Relaxed point defects in LaV3O9 (P21/m)

Each is one defect in a periodic cell, named by the atoms that it adds and removes. Nearby atoms may have rearranged, and its site needn't be the most stable one. Unless it was free, the lattice is the bulk crystal's, which may come from another functional.

One O vacancy (La8O71V24), relaxed in HSE06:
103
Lattice="-8.7979 0 -7.3205 1.2483 -9.4901 -7.295 -1.2483 -9.4901 7.295" pbc="T T T"
O -6.651 -9.414 -13.544
V -5.75 -10.173 -12.419
O -7.774 -7.108 -12.121
O -4.977 -8.669 -11.465
O -6.493 -10.22 -10.513
V -7.029 -11.789 -9.873
O -4.37 -7.109 -9.672
V -5.561 -8.568 -9.629
O -6.75 -7.109 -9.17
O -7.017 -15.248 -8.856
O -1.98 -8.475 -8.865
O -6.689 -11.773 -8.251
O -4.922 -9.353 -8.347
O -4.921 -4.865 -8.346
La -8.396 -7.107 -7.378
La -3.394 -7.109 -7.391
La -8.366 -16.598 -7.324
La -4.222 -11.744 -7.326
O -5.946 -7.108 -6.428
O -0.91 -7.109 -6.444
O -5.823 -16.599 -6.306
O -2.911 -9.46 -6.286
O -7.861 -9.382 -6.287
O -7.86 -4.835 -6.287
O -2.911 -4.759 -6.286
O -2.868 -14.357 -6.204
O -7.899 -14.292 -6.249
O -5.583 -13.125 -5.791
O -0.539 -10.531 -5.756
O -5.549 -10.513 -5.696
O -5.548 -3.703 -5.696
O -2.75 -11.877 -5.307
O -7.79 -11.839 -5.264
O -7.79 -2.378 -5.266
V -1.949 -13.554 -5.13
V -6.998 -13.534 -5.124
V -7.009 -10.162 -5.115
V -1.993 -10.198 -5.145
V -7.009 -4.055 -5.115
V -1.994 -4.021 -5.145
O -3.829 -16.599 -4.751
O -8.952 -7.109 -4.822
V -5.609 -7.108 -4.818
O -3.992 -7.109 -4.808
V -0.596 -7.109 -4.832
V -5.438 -16.599 -4.695
O -6.225 -15.038 -4.17
O -1.344 -8.595 -4.165
O -1.346 -5.624 -4.166
O -1.245 -15.117 -4.12
O -6.354 -8.581 -4.121
O -6.353 -5.635 -4.121
O -7.74 -13.487 -3.218
O -2.445 -13.335 -3.213
O -7.485 -10.409 -3.205
O -2.509 -10.381 -3.222
O -7.485 -3.807 -3.205
O -2.51 -3.838 -3.222
V -8.276 -11.918 -2.579
O -4.844 -11.963 -2.538
V -3.222 -11.879 -2.53
O 0.155 -11.891 -2.538
O -4.845 -2.254 -2.539
V -3.223 -2.34 -2.531
V -6.809 -15.14 -2.334
V -1.782 -14.916 -2.207
V -6.829 -8.809 -2.211
V -1.793 -8.799 -2.249
V -6.828 -5.408 -2.21
V -1.794 -5.419 -2.249
O -1.028 -7.109 -2.113
O -1.016 -16.6 -2.025
O -6.059 -7.108 -2.032
O -3.228 -15.233 -1.57
O -8.266 -8.459 -1.56
O -3.206 -8.459 -1.554
O -3.206 -5.759 -1.554
O -0.787 -9.52 -1.172
O -0.786 -4.698 -1.172
O -0.878 -14.143 -1.092
O -5.907 -9.592 -1.118
O -5.907 -4.625 -1.117
O -7.937 -11.934 -0.957
O -2.891 -11.855 -0.922
O -2.892 -2.364 -0.923
La -5.471 -11.962 -0.031
La -0.383 -11.864 -0.013
La -4.617 -7.11 -0.025
La -0.383 -2.355 -0.014
O -2.08 -7.109 0.859
O -4.116 -9.352 1.09
O -1.788 -13.178 1.54
O -6.832 -10.581 1.503
O -1.769 -10.501 1.495
O -1.769 -3.718 1.494
O -3.998 -11.832 1.988
V -3.197 -10.154 2.165
V -1.771 -7.109 2.479
O -2.493 -8.592 3.175
O -3.694 -10.374 4.082
O -1.093 -11.816 4.756
V -3.03 -8.793 5.088
O -2.126 -9.567 6.202

N in place of one O atom (La6NO53V18, charge +1), loosely relaxed in r2SCAN:
78
Lattice="0 -9.4881 0 -6.2634 0 7.3531 -8.659 0 -7.2817" pbc="T T T"
O -7.762 -4.909 -6.174
O -7.749 -0.02 -6.208
O -7.603 -2.425 -5.162
V -6.869 -4.129 -5.019
V -6.83 -0.735 -5.015
O -8.791 -7.174 -4.671
V -10.435 -7.119 -4.71
O -6.216 -8.696 -3.987
O -11.182 -8.602 -4.021
O -6.211 -5.748 -3.993
O -11.159 -5.607 -4.045
O -7.449 -3.957 -3.133
O -7.618 -0.87 -3.086
O -4.823 -2.381 -2.615
V -3.179 -2.25 -2.594
O -9.888 -2.526 -2.47
V -8.234 -2.465 -2.482
V -6.867 -5.597 -2.151
V -11.855 -5.478 -2.177
V -11.787 -8.859 -2.124
O -11.059 -7.135 -1.969
V -6.886 -9.006 -1.893
O -6.18 -7.276 -1.854
O -3.328 -8.383 -1.655
O -3.33 -5.681 -1.665
O -8.406 -5.906 -1.636
O -13.348 -5.845 -1.613
O -13.267 -8.506 -1.498
O -5.956 -4.82 -0.982
O -5.765 -0.33 -1.039
O -10.875 -0.153 -0.984
O -10.971 -4.772 -0.929
O -2.856 -2.284 -0.943
O -7.88 -2.476 -0.845
O -12.879 -2.402 -0.833
N -8.191 -8.866 -0.676
La -5.254 -2.624 -0.051
La -4.539 -6.99 0.015
La -10.441 -2.52 0.035
La -0.384 -2.269 0.02
La -14.574 -7.199 0.076
La -9.75 -6.822 0.098
O -8.508 -9.269 0.545
O -2.076 -7.097 0.914
O -7.019 -6.932 0.913
O -12.146 -7.159 0.993
O -3.994 -4.727 0.99
O -4.072 -9.298 1.097
O -9.064 -4.665 1.055
O -6.602 -3.675 1.647
O -1.692 -0.969 1.571
O -11.631 -3.794 1.731
O -1.62 -3.64 1.675
O -11.609 -1.081 1.698
O -6.464 -1.071 1.745
O -8.814 -2.209 1.94
O -3.903 -2.354 2.024
V -7.952 -0.588 2.103
V -3.116 -4.011 2.233
V -8.116 -3.93 2.224
V -3.174 -0.637 2.209
V -6.71 -6.98 2.549
V -11.778 -7.24 2.636
O -10.114 -7.228 2.566
O -5.059 -6.978 2.587
O -7.466 -8.517 3.133
O -7.518 -5.516 3.223
O -8.712 -0.775 4
O -3.814 -3.882 4.109
O -8.699 -3.728 4.086
O -3.767 -0.899 4.114
V -4.532 -2.376 4.792
O -6.176 -2.319 4.769
V -8.11 -8.722 5.074
V -8.082 -5.342 5.121
O -7.338 -7.04 5.261
O -7.204 -9.471 6.256
O -7.21 -4.566 6.295

N in place of one O atom (La6NO53V18, charge +3), loosely relaxed in r2SCAN:
78
Lattice="0 -9.4881 0 -6.2634 0 7.3531 -8.659 0 -7.2817" pbc="T T T"
O -7.782 -4.588 -6.37
O -7.72 -0.429 -6.205
V -6.646 -4.105 -5.257
O -8.708 -7.143 -4.886
V -6.741 -0.717 -4.916
V -10.365 -7.158 -4.754
O -7.317 -2.606 -4.486
O -6.211 -8.532 -4.11
O -6.115 -5.416 -4.1
O -11.146 -8.62 -4.046
O -11.025 -5.648 -4.036
O -7.535 -0.633 -3.091
O -9.763 -2.315 -2.655
V -8.13 -2.279 -2.657
V -3.372 -2.542 -2.568
O -5.005 -3.094 -2.52
N -7.439 -4.231 -2.373
V -11.88 -8.775 -2.15
V -6.803 -8.561 -2.176
V -11.722 -5.408 -2.159
O -5.786 -6.998 -2.067
O -7.988 -5.241 -2.064
V -5.597 -5.172 -2.083
O -11.067 -7.123 -1.969
O -3.717 -5.526 -1.94
O -8.254 -7.967 -1.673
O -3.527 -8.528 -1.509
O -13.352 -8.397 -1.504
O -13.218 -5.659 -1.488
O -10.681 -4.707 -1.068
O -7.765 -2.357 -0.995
O -2.995 -2.404 -0.954
O -10.947 -0.026 -0.983
O -6.081 -9.401 -0.932
O -12.836 -2.371 -0.893
O -5.847 -4.808 -0.523
La -0.419 -2.36 -0.09
La -10.326 -2.228 -0.09
La -9.652 -7.108 0.043
La -14.64 -6.908 -0.048
La -5.391 -2.155 0.179
La -4.628 -7.289 0.259
O -2.133 -7.142 0.901
O -8.779 -4.932 0.936
O -9.108 -9.467 0.967
O -7.103 -7.207 1.003
O -12.133 -7.02 0.95
O -3.953 -4.985 1.14
O -4.1 -0.05 1.074
O -11.526 -3.722 1.329
O -1.613 -3.707 1.533
O -1.649 -1.073 1.619
O -6.544 -3.629 1.736
O -6.738 -0.978 1.743
O -8.92 -2.442 1.926
O -11.532 -1.151 1.857
O -3.876 -2.417 2.08
V -8.059 -4.069 2.163
V -3.06 -4.111 2.218
V -8.296 -0.734 2.212
V -3.12 -0.736 2.26
O -10.129 -7.082 2.557
V -11.773 -7.032 2.578
V -6.864 -7.224 2.656
O -5.222 -7.313 2.753
O -7.769 -8.666 3.278
O -7.523 -5.64 3.268
O -3.656 -3.873 4.102
O -8.654 -3.798 4.069
O -9.133 -0.962 4.082
O -3.815 -0.858 4.121
V -4.509 -2.408 4.747
O -6.158 -2.463 4.763
V -8.269 -5.499 5.041
V -8.37 -8.929 5.119
O -7.649 -7.152 5.304
O -7.382 -4.779 6.229
O -7.359 -0.182 6.191

N in place of one O atom (La6NO53V18, charge +2, atomic moments summing to 0.8 μB), loosely relaxed in r2SCAN:
78
Lattice="0 -9.4881 0 -6.2634 0 7.3531 -8.659 0 -7.2817" pbc="T T T"
O -7.774 -4.69 -6.244
O -7.751 -0.289 -6.22
V -6.663 -4.105 -5.154
V -6.763 -0.677 -4.95
O -8.742 -7.155 -4.841
V -10.396 -7.155 -4.733
O -7.398 -2.502 -4.637
O -5.837 -5.483 -4.191
O -6.206 -8.506 -4.092
O -11.177 -8.627 -4.042
O -11.069 -5.638 -4.031
O -7.461 -0.672 -3.095
N -7.41 -4.226 -2.758
O -9.753 -2.324 -2.66
V -8.116 -2.312 -2.656
O -5.009 -3.013 -2.57
V -3.372 -2.518 -2.56
O -7.794 -5.335 -2.3
V -11.882 -8.777 -2.152
V -6.796 -8.58 -2.162
V -11.732 -5.406 -2.144
V -5.752 -5.161 -2.138
O -11.07 -7.119 -1.985
O -5.818 -7.019 -1.979
O -3.739 -5.584 -1.91
O -8.287 -8.054 -1.689
O -3.503 -8.544 -1.492
O -13.352 -8.394 -1.506
O -13.219 -5.653 -1.45
O -10.672 -4.712 -1.065
O -7.793 -2.314 -0.993
O -10.941 -0.04 -1.004
O -6.072 -9.417 -0.912
O -12.833 -2.36 -0.86
O -3.031 -2.385 -0.935
O -5.889 -4.664 -0.598
La -10.296 -2.227 -0.083
La -9.589 -7.075 -0.003
La -14.627 -6.949 -0.006
La -0.399 -2.344 -0.009
La -5.431 -2.178 0.144
La -4.644 -7.256 0.221
O -12.047 -7.09 0.885
O -2.143 -7.142 0.918
O -7.106 -7.186 1.001
O -8.828 -4.912 0.981
O -9.059 -0.005 0.962
O -3.972 -4.965 1.13
O -4.127 -0.021 1.089
O -11.617 -3.639 1.346
O -1.637 -3.693 1.569
O -1.681 -1.062 1.619
O -6.563 -3.655 1.761
O -11.553 -1.081 1.796
O -6.713 -1.02 1.779
O -8.925 -2.441 1.975
O -3.911 -2.413 2.077
V -8.077 -4.078 2.212
V -3.095 -4.098 2.228
V -8.269 -0.735 2.233
V -3.159 -0.734 2.257
O -10.011 -7.226 2.479
V -11.656 -7.103 2.507
V -6.869 -7.208 2.66
O -5.225 -7.267 2.753
O -7.71 -8.677 3.298
O -7.555 -5.656 3.305
O -3.685 -3.864 4.123
O -8.658 -3.81 4.121
O -9.1 -0.943 4.097
O -3.849 -0.861 4.125
O -6.176 -2.474 4.832
V -4.527 -2.403 4.786
V -8.333 -8.918 5.147
V -8.315 -5.505 5.107
O -7.623 -7.161 5.341
O -7.336 -0.197 6.22
O -7.445 -4.796 6.323

N in place of one O atom (La6NO53V18, atomic moments summing to 0.7 μB), relaxed in r2SCAN:
78
Lattice="0 -9.4881 0 -6.2634 0 7.3531 -8.659 0 -7.2817" pbc="T T T"
O -7.739 -9.384 -6.247
O -7.759 -4.86 -6.218
O -7.598 -2.367 -5.305
V -6.84 -4.053 -5.092
V -6.838 -0.684 -5.098
V -10.407 -7.123 -4.711
O -8.759 -7.132 -4.684
O -6.163 -8.614 -4.069
O -6.17 -5.621 -4.052
O -11.152 -8.622 -4.044
O -11.14 -5.621 -4.038
O -7.466 -0.853 -3.212
N -7.447 -3.847 -3.143
O -4.894 -2.39 -2.582
V -3.241 -2.379 -2.557
O -9.86 -2.411 -2.526
V -8.216 -2.297 -2.459
V -6.778 -8.795 -2.173
V -6.784 -5.44 -2.151
V -11.76 -8.813 -2.15
V -11.766 -5.442 -2.147
O -10.992 -7.126 -1.973
O -5.994 -7.132 -1.994
O -8.264 -8.443 -1.554
O -3.301 -8.448 -1.571
O -8.296 -5.79 -1.589
O -3.303 -5.792 -1.572
O -13.238 -8.457 -1.521
O -13.251 -5.798 -1.536
O -10.869 -4.666 -0.986
O -5.897 -4.642 -0.994
O -10.845 -0.109 -1.006
O -5.879 -0.104 -1.026
O -2.924 -2.375 -0.909
O -12.86 -2.383 -0.843
O -7.898 -2.3 -0.808
La -4.57 -7.131 0.043
La -5.376 -2.36 0.027
La -0.406 -2.377 -0.018
La -14.523 -7.119 0.081
La -9.552 -7.122 0.059
La -10.355 -2.394 0.068
O -7.043 -7.118 0.944
O -2.064 -7.121 0.922
O -12.011 -7.111 0.971
O -9.029 -9.392 1.098
O -4.063 -9.408 1.067
O -4.059 -4.853 1.077
O -9.022 -4.833 1.083
O -6.639 -3.699 1.64
O -1.677 -3.704 1.603
O -1.674 -1.051 1.606
O -11.611 -1.034 1.649
O -6.641 -1.041 1.645
O -11.599 -3.71 1.679
O -3.928 -2.38 2.049
O -8.898 -2.376 2.083
V -8.124 -4.061 2.248
V -3.158 -4.066 2.226
V -3.157 -0.696 2.224
V -8.13 -0.687 2.251
V -11.69 -7.114 2.621
O -10.04 -7.115 2.64
V -6.728 -7.12 2.594
O -5.08 -7.124 2.62
O -7.466 -8.617 3.27
O -7.464 -5.62 3.267
O -8.752 -3.878 4.141
O -3.772 -3.878 4.12
O -8.762 -0.872 4.14
O -3.772 -0.882 4.117
O -6.163 -2.377 4.759
V -4.514 -2.379 4.79
V -8.084 -8.806 5.161
V -8.084 -5.437 5.161
O -7.313 -7.121 5.338
O -7.178 -4.656 6.313
O -7.18 -0.103 6.311

N in place of one O atom (La12NO107V36, charge -1), loosely relaxed in r2SCAN:
156
Lattice="6.2634 -9.4881 -7.3531 6.2634 9.4881 -7.3531 8.659 -9.4881 7.2817" pbc="T T T"
O 13.59 -2.383 -12.715
V 10.772 2.371 -12.136
O 10.042 0.863 -11.468
O 13.708 -3.872 -10.627
O 13.794 -0.94 -10.629
O 11.338 -2.333 -9.971
V 12.99 -2.371 -9.932
V 9.417 -5.427 -9.57
V 14.391 -5.414 -9.593
V 9.399 0.692 -9.581
V 9.409 4.059 -9.579
O 10.167 2.374 -9.409
O 7.93 -5.784 -8.956
O 12.908 -5.78 -8.969
O 17.874 -5.785 -9.004
O 7.907 1.06 -8.99
O 7.923 3.71 -8.961
O 15.293 -4.624 -8.452
O 10.318 -4.635 -8.423
O 10.269 -0.088 -8.403
O 8.332 -2.369 -8.279
O 13.297 -2.387 -8.276
La 11.635 -7.109 -7.358
La 16.6 -7.109 -7.386
La 10.85 -2.345 -7.382
La 11.667 2.328 -7.406
La 6.662 -7.114 -7.331
La 6.668 2.377 -7.34
O 9.162 -7.088 -6.475
O 14.151 -7.112 -6.471
O 19.104 -7.121 -6.5
O 9.17 2.37 -6.454
O 17.133 -9.394 -6.353
O 7.177 -9.412 -6.328
O 12.174 -9.397 -6.342
O 17.133 -4.866 -6.344
O 7.179 -4.82 -6.312
O 12.165 -4.842 -6.329
O 7.193 0.108 -6.312
O 12.142 0.068 -6.311
O 7.191 4.639 -6.31
O 9.579 -10.54 -5.781
O 14.557 -10.541 -5.79
O 19.517 -10.543 -5.821
O 9.57 -3.68 -5.78
O 14.544 -3.68 -5.797
O 9.576 -1.038 -5.755
O 14.545 -1.044 -5.708
O 12.297 -11.862 -5.356
O 17.262 -11.869 -5.385
O 7.318 -2.358 -5.341
O 12.279 -2.38 -5.329
V 8.097 -10.17 -5.167
V 13.069 -10.18 -5.184
V 18.033 -10.183 -5.204
V 13.071 -4.057 -5.176
V 8.09 -4.047 -5.156
V 8.087 -0.676 -5.152
V 8.092 5.433 -5.16
V 13.04 -0.694 -5.143
O 6.156 -7.102 -4.778
V 9.469 -7.11 -4.82
O 11.123 -7.142 -4.794
V 14.47 -7.114 -4.822
O 16.119 -7.116 -4.798
V 4.522 2.367 -4.777
O 6.17 2.378 -4.751
V 9.494 2.379 -4.807
O 11.139 2.367 -4.775
O 8.701 -8.588 -4.19
O 13.74 -8.619 -4.163
O 13.735 -5.616 -4.154
O 3.774 -5.615 -4.113
O 8.749 -5.598 -4.146
O 3.805 0.862 -4.092
O 8.748 0.882 -4.13
O 3.778 3.866 -4.106
O 8.761 3.879 -4.13
O 12.434 -13.361 -3.284
O 17.408 -13.364 -3.314
O 12.458 -10.361 -3.294
O 17.397 -10.36 -3.316
O 7.472 -3.85 -3.274
O 12.438 -3.886 -3.278
O 17.397 -3.874 -3.32
O 7.459 -0.865 -3.265
O 12.422 -0.873 -3.263
O 15.022 -11.871 -2.667
O 10.06 -11.839 -2.657
O 15.021 -2.368 -2.661
V 11.706 -11.854 -2.618
V 16.671 -11.863 -2.646
O 5.078 -2.375 -2.622
V 6.729 -2.372 -2.597
O 10.047 -2.375 -2.646
V 11.695 -2.386 -2.612
V 13.096 -14.915 -2.263
V 13.127 -8.809 -2.272
V 13.106 -5.44 -2.259
V 13.089 0.693 -2.252
V 8.117 -8.836 -2.214
V 8.167 -5.444 -2.233
V 3.154 0.692 -2.211
V 8.124 0.697 -2.242
O 8.925 -7.086 -2.065
O 13.889 -7.121 -2.093
O 8.894 2.38 -2.056
O 3.92 2.376 -2.032
O 11.642 -8.454 -1.66
N 6.65 -8.455 -1.647
O 6.666 -5.758 -1.63
O 11.633 -5.814 -1.632
O 1.664 1.05 -1.607
O 6.637 1.054 -1.631
O 11.603 1.054 -1.643
O 13.999 -14.134 -1.109
O 14.022 -9.595 -1.115
O 14.009 -4.655 -1.106
O 4.05 -4.639 -1.083
O 9.059 -4.619 -1.093
O 4.052 -0.093 -1.058
O 9.023 -0.092 -1.091
O 13.989 -0.095 -1.102
O 12.018 -11.835 -0.969
O 12.007 -2.389 -0.963
O 9.067 -9.554 -0.95
O 2.073 -2.382 -0.927
O 7.043 -2.371 -0.944
La 14.532 -11.868 -0.074
La 9.532 -11.714 -0.073
La 10.302 -7.194 -0.061
La 9.544 -2.393 -0.063
La 14.53 -2.378 -0.073
La 4.589 -2.386 -0.037
O 7.876 -7.114 0.902
O 12.864 -7.133 0.859
O 10.913 -9.395 1.026
O 10.866 -4.865 1.009
O 5.903 -4.836 1.021
O 13.25 -13.197 1.528
O 13.252 -3.711 1.528
O 13.29 -10.548 1.564
O 3.319 -3.706 1.582
O 8.289 -3.704 1.569
O 11.008 -11.856 1.974
V 11.764 -13.548 2.145
V 11.767 -4.07 2.147
V 11.804 -10.192 2.175
V 6.801 -4.063 2.178
V 8.196 -7.122 2.547
O 9.843 -7.15 2.573
O 7.432 -8.611 3.218
O 7.469 -5.612 3.21
O 11.153 -10.36 4.051
V 10.407 -11.863 4.709
O 7.603 -7.113 5.277

Ca in place of one La atom (CaLa5O54V18, charge +1), loosely relaxed in r2SCAN:
78
Lattice="0 -9.4881 0 -6.2634 0 7.3531 -8.659 0 -7.2817" pbc="T T T"
O -7.755 -9.379 -6.268
O -7.756 -4.85 -6.269
O -7.605 -2.371 -5.316
V -6.843 -4.07 -5.13
V -6.843 -0.672 -5.13
V -10.249 -7.115 -4.577
O -8.622 -7.114 -4.588
O -6.171 -8.63 -4.077
O -6.172 -5.6 -4.077
O -10.936 -8.718 -3.961
O -10.936 -5.511 -3.963
O -7.507 -3.872 -3.232
O -7.507 -0.871 -3.231
O -9.908 -2.369 -2.572
V -8.242 -2.372 -2.574
O -4.895 -2.37 -2.575
V -3.242 -2.371 -2.555
V -11.771 -8.753 -2.241
V -6.823 -8.805 -2.191
V -11.77 -5.478 -2.242
V -6.823 -5.426 -2.192
O -10.915 -7.115 -2.073
O -6.052 -7.115 -2.001
O -8.311 -8.454 -1.564
O -13.263 -7.827 -1.601
O -13.264 -6.401 -1.603
O -8.311 -5.776 -1.565
O -3.231 -8.481 -1.454
O -3.231 -5.746 -1.456
O -11.003 -4.681 -1.055
O -12.806 -2.37 -1.095
O -11.006 -0.062 -1.054
O -5.914 -4.644 -1.041
O -5.914 -0.099 -1.04
O -7.904 -2.374 -0.925
O -2.939 -2.374 -0.9
La -0.373 -2.37 -0.06
La -4.565 -7.114 0.019
La -10.336 -2.371 0.044
La -5.415 -2.372 -0.025
La -9.493 -7.114 0.129
Ca -14.572 -7.114 0.28
O -11.959 -7.112 0.97
O -6.997 -7.113 0.971
O -9.043 -9.412 1.07
O -1.988 -7.116 1.095
O -9.045 -4.817 1.07
O -4.1 -9.455 1.158
O -4.098 -4.771 1.156
O -11.632 -3.714 1.565
O -6.654 -3.683 1.63
O -1.733 -3.651 1.555
O -6.655 -1.06 1.63
O -1.734 -1.086 1.553
O -11.633 -1.029 1.564
O -8.902 -2.37 2.068
V -8.136 -4.059 2.247
V -8.136 -0.682 2.248
V -3.126 -4.093 2.299
V -3.126 -0.646 2.3
O -3.879 -2.37 2.524
V -11.689 -7.115 2.62
V -6.677 -7.114 2.623
O -10.037 -7.117 2.675
O -5.018 -7.112 2.655
O -7.447 -8.609 3.265
O -7.448 -5.62 3.264
O -8.773 -3.884 4.127
O -8.774 -0.857 4.128
O -4.047 -4.169 4.181
O -4.051 -0.571 4.181
O -6.184 -2.372 4.622
V -4.562 -2.371 4.557
V -8.035 -8.792 5.176
V -8.035 -5.436 5.176
O -7.297 -7.114 5.372
O -7.063 -4.565 6.199
O -7.063 -0.174 6.2

Ca in place of one La atom (CaLa11O108V36, charge -1), loosely relaxed in r2SCAN:
156
Lattice="6.2634 -9.4881 -7.3531 6.2634 9.4881 -7.3531 8.659 -9.4881 7.2817" pbc="T T T"
O 13.577 -2.384 -12.683
V 10.819 2.373 -12.173
O 10.051 0.877 -11.472
O 13.733 -3.876 -10.616
O 13.723 -0.874 -10.614
O 11.344 -2.376 -9.972
V 12.993 -2.375 -9.946
V 9.402 -5.436 -9.561
V 14.4 -5.433 -9.594
V 9.435 0.692 -9.584
V 9.436 4.055 -9.584
O 10.203 2.373 -9.392
O 12.916 -5.79 -8.981
O 17.908 -5.781 -8.996
O 7.948 1.05 -8.967
O 7.949 3.696 -8.967
O 7.933 -5.782 -8.943
O 10.319 -4.647 -8.411
O 15.302 -4.646 -8.443
O 10.335 -0.094 -8.429
O 8.339 -2.361 -8.279
O 13.314 -2.374 -8.297
La 11.623 -7.117 -7.373
La 16.652 -7.114 -7.389
La 10.839 -2.393 -7.387
La 6.662 2.374 -7.353
La 11.637 2.374 -7.37
Ca 6.755 -7.117 -7.332
O 9.178 -7.116 -6.47
O 14.146 -7.115 -6.484
O 19.119 -7.115 -6.521
O 9.17 2.373 -6.457
O 17.134 -9.402 -6.36
O 17.134 -4.831 -6.358
O 7.177 -9.419 -6.317
O 12.161 -9.398 -6.332
O 7.176 -4.822 -6.315
O 12.161 -4.836 -6.332
O 7.186 0.099 -6.312
O 12.159 0.101 -6.327
O 7.185 4.642 -6.311
O 9.568 -10.54 -5.783
O 14.548 -10.539 -5.794
O 19.525 -10.54 -5.82
O 9.566 -3.698 -5.785
O 14.548 -3.696 -5.794
O 9.572 -1.044 -5.774
O 14.545 -1.046 -5.791
O 12.292 -11.863 -5.356
O 17.27 -11.856 -5.38
O 12.292 -2.371 -5.357
O 7.314 -2.364 -5.331
V 8.081 -10.171 -5.164
V 13.064 -10.18 -5.179
V 18.047 -10.165 -5.202
V 8.079 -4.066 -5.165
V 13.063 -4.054 -5.18
V 8.086 -0.69 -5.159
V 13.061 -0.684 -5.174
V 8.085 5.43 -5.158
O 6.193 -7.118 -4.759
V 9.476 -7.116 -4.826
O 11.129 -7.117 -4.795
V 14.465 -7.115 -4.84
O 16.113 -7.117 -4.804
V 4.505 2.372 -4.786
O 6.156 2.371 -4.764
V 9.491 2.372 -4.808
O 11.14 2.371 -4.785
O 13.725 -8.616 -4.164
O 13.726 -5.616 -4.163
O 8.747 -8.616 -4.141
O 3.79 -5.619 -4.117
O 8.748 -5.616 -4.139
O 3.763 0.877 -4.117
O 8.753 0.874 -4.139
O 3.764 3.867 -4.116
O 8.753 3.87 -4.137
O 12.436 -13.366 -3.292
O 17.409 -13.356 -3.315
O 12.441 -10.364 -3.287
O 17.426 -10.358 -3.313
O 7.459 -3.871 -3.262
O 12.442 -3.867 -3.289
O 17.426 -3.874 -3.314
O 7.47 -0.87 -3.262
O 12.435 -0.865 -3.293
O 15.034 -11.837 -2.677
O 15.033 -2.394 -2.676
O 10.055 -11.868 -2.64
V 11.705 -11.871 -2.618
V 16.681 -11.854 -2.647
O 5.081 -2.368 -2.619
V 6.73 -2.371 -2.593
O 10.056 -2.363 -2.642
V 11.706 -2.361 -2.62
V 8.131 -8.8 -2.252
V 13.103 -8.801 -2.273
V 8.133 -5.43 -2.251
V 13.104 -5.428 -2.273
V 13.144 -14.937 -2.247
V 3.138 0.692 -2.208
V 8.136 0.69 -2.242
V 13.142 0.709 -2.249
O 8.901 -7.115 -2.066
O 13.873 -7.115 -2.097
O 8.911 2.373 -2.069
O 3.927 2.372 -2.041
O 11.619 -8.44 -1.657
O 11.62 -5.788 -1.656
O 6.651 -8.44 -1.628
O 6.652 -5.79 -1.628
O 1.669 1.04 -1.59
O 6.652 1.047 -1.629
O 11.642 1.042 -1.645
O 14.005 -14.052 -1.148
O 9.036 -9.583 -1.099
O 14.008 -9.575 -1.117
O 14.009 -4.654 -1.117
O 4.072 -4.648 -1.075
O 9.038 -4.648 -1.098
O 14.002 -0.176 -1.149
O 4.054 -0.097 -1.057
O 9.037 -0.098 -1.092
O 12.018 -11.853 -0.968
O 12.018 -2.379 -0.97
O 2.075 -2.384 -0.925
O 7.051 -2.373 -0.945
La 9.563 -11.862 -0.054
La 14.542 -11.868 -0.081
La 9.563 -2.372 -0.055
La 14.537 -2.362 -0.08
La 10.346 -7.115 -0.039
La 4.576 -2.353 -0.034
O 12.848 -7.116 0.844
O 7.885 -7.114 0.879
O 10.864 -9.397 0.996
O 5.895 -4.846 1.027
O 10.862 -4.837 0.996
O 13.263 -13.181 1.532
O 13.255 -10.531 1.537
O 13.254 -3.703 1.536
O 3.308 -3.704 1.579
O 8.281 -3.701 1.562
O 11.007 -11.865 1.974
V 11.786 -13.556 2.152
V 11.77 -10.177 2.152
V 6.797 -4.061 2.18
V 11.769 -4.056 2.152
V 8.208 -7.115 2.529
O 9.857 -7.117 2.542
O 7.471 -8.612 3.196
O 7.471 -5.618 3.198
O 11.145 -10.365 4.039
V 10.417 -11.867 4.707
O 7.653 -7.114 5.301

W in place of one V atom (La6O54V17W, atomic moments summing to 0.9 μB), loosely relaxed in r2SCAN:
78
Lattice="0 -9.4881 0 -6.2634 0 7.3531 -8.659 0 -7.2817" pbc="T T T"
O -7.789 -9.395 -6.258
O -7.77 -4.99 -6.286
O -7.603 -2.441 -5.357
W -6.85 -4.095 -5.101
V -6.789 -0.644 -5.074
V -10.391 -7.109 -4.697
O -8.745 -7.114 -4.652
O -11.14 -8.612 -4.036
O -6.118 -8.589 -4.02
O -11.121 -5.6 -4.036
O -6.14 -5.632 -4.019
O -7.493 -3.887 -3.196
O -7.472 -0.896 -3.202
O -4.905 -2.408 -2.616
V -3.257 -2.369 -2.584
V -8.217 -2.355 -2.499
O -9.862 -2.337 -2.532
V -11.758 -8.791 -2.16
V -6.788 -8.82 -2.169
V -6.796 -5.474 -2.133
V -11.782 -5.423 -2.147
O -11.001 -7.113 -1.973
O -6.036 -7.125 -1.92
O -13.27 -8.465 -1.602
O -8.283 -8.465 -1.568
O -3.363 -8.417 -1.618
O -8.304 -5.79 -1.561
O -3.325 -5.763 -1.573
O -13.258 -5.806 -1.529
O -10.891 -4.623 -1.002
O -5.915 -4.644 -0.998
O -10.874 -0.068 -0.98
O -5.901 -0.14 -1.022
O -7.89 -2.366 -0.854
O -2.943 -2.352 -0.931
O -12.883 -2.378 -0.848
La -0.439 -2.27 -0.066
La -5.373 -2.383 0.023
La -14.522 -7.281 0.082
La -9.55 -7.138 0.056
La -4.551 -7.091 0.077
La -10.356 -2.295 0.064
O -2.052 -7.123 0.935
O -11.982 -7.122 0.971
O -7.02 -7.112 0.966
O -8.998 -9.408 1.065
O -4.059 -9.374 1.076
O -8.991 -4.863 1.085
O -4.025 -4.828 1.066
O -11.519 -3.779 1.632
O -6.618 -3.706 1.639
O -1.639 -3.678 1.612
O -6.619 -1.047 1.648
O -1.674 -1.032 1.607
O -11.538 -1.112 1.723
O -3.908 -2.367 2.033
O -8.87 -2.377 2.062
V -8.111 -4.066 2.238
V -3.127 -4.045 2.222
V -8.113 -0.693 2.24
V -3.158 -0.677 2.225
V -11.636 -7.144 2.621
O -9.987 -7.146 2.638
V -6.718 -7.108 2.617
O -5.07 -7.101 2.647
O -7.46 -8.617 3.266
O -7.456 -5.606 3.28
O -8.768 -3.867 4.119
O -3.794 -3.875 4.101
O -8.791 -0.857 4.114
O -3.743 -0.891 4.117
O -6.165 -2.329 4.733
V -4.517 -2.372 4.782
V -8.141 -8.77 5.128
V -8.1 -5.405 5.164
O -7.351 -7.105 5.333
O -7.205 -4.589 6.29
O -7.238 -0.06 6.292
